Relaxed point defects in WB (Cmcm)

Each is one defect in a periodic cell, named by the atoms that it adds and removes. Nearby atoms may have rearranged, and its site needn't be the most stable one. Unless it was free, the lattice is the bulk crystal's, which may come from another functional.

Cr in place of one W atom (B36CrW35, net moment 2.1 μB), relaxed in r2SCAN:
72
Lattice="-9.4835 0 0 -3.1612 8.4557 3.0962 3.1612 0 -9.2886" pbc="T T T"
Cr -6.32 1.179 -8.511
W -3.14 1.218 -8.512
W -0.013 1.218 -8.513
B -4.76 0.546 -6.987
B -1.576 0.514 -6.96
B 1.608 0.547 -6.988
W -4.749 2.994 -6.976
W -1.577 3.01 -6.959
W 1.592 2.996 -6.974
B -6.318 4.739 -6.969
B -3.161 4.744 -6.967
B 0.008 4.747 -6.966
W -6.319 1.228 -5.4
W -3.157 1.222 -5.417
W 0.003 1.217 -5.413
B -6.32 3.707 -5.422
B -3.168 3.708 -5.426
B 0.012 3.713 -5.425
W -7.899 5.461 -5.421
W -4.739 5.453 -5.419
W -1.577 5.458 -5.42
B -4.739 7.926 -5.417
B -7.919 7.98 -5.417
B -1.559 7.981 -5.417
B -7.898 0.515 -3.87
B -4.734 0.519 -3.871
B -1.58 0.518 -3.868
W -7.9 3.011 -3.87
W -4.737 3.01 -3.869
W -1.578 3.01 -3.874
B -6.319 4.75 -3.869
B -3.156 4.747 -3.872
B 0.004 4.752 -3.873
W -9.48 7.248 -3.877
W -6.325 7.234 -3.866
W -3.15 7.234 -3.868
W -6.318 1.219 -2.327
W -3.159 1.222 -2.324
W 0.003 1.228 -2.343
B -9.482 3.704 -2.315
B -6.329 3.705 -2.312
B -3.147 3.702 -2.313
W -7.902 5.453 -2.322
W -4.737 5.451 -2.324
W -1.576 5.451 -2.322
B -7.904 7.945 -2.327
B -4.738 7.931 -2.32
B -1.576 7.944 -2.329
B -7.922 0.549 -0.752
B -4.738 0.517 -0.779
B -1.552 0.549 -0.751
W -7.91 2.997 -0.759
W -4.739 3.01 -0.775
W -1.564 2.995 -0.756
B -9.479 4.741 -0.767
B -6.322 4.745 -0.771
B -3.152 4.743 -0.773
W -9.481 7.231 -0.773
W -6.319 7.234 -0.772
W -3.156 7.231 -0.767
B -9.481 3.686 0.777
B -6.322 3.701 0.776
B -3.155 3.702 0.777
W -11.061 5.452 0.776
W -7.9 5.453 0.779
W -4.737 5.451 0.776
B -11.063 7.947 0.785
B -7.901 7.933 0.776
B -4.736 7.947 0.784
W -9.487 7.235 2.322
W -6.313 7.235 2.322
W -3.159 7.251 2.331
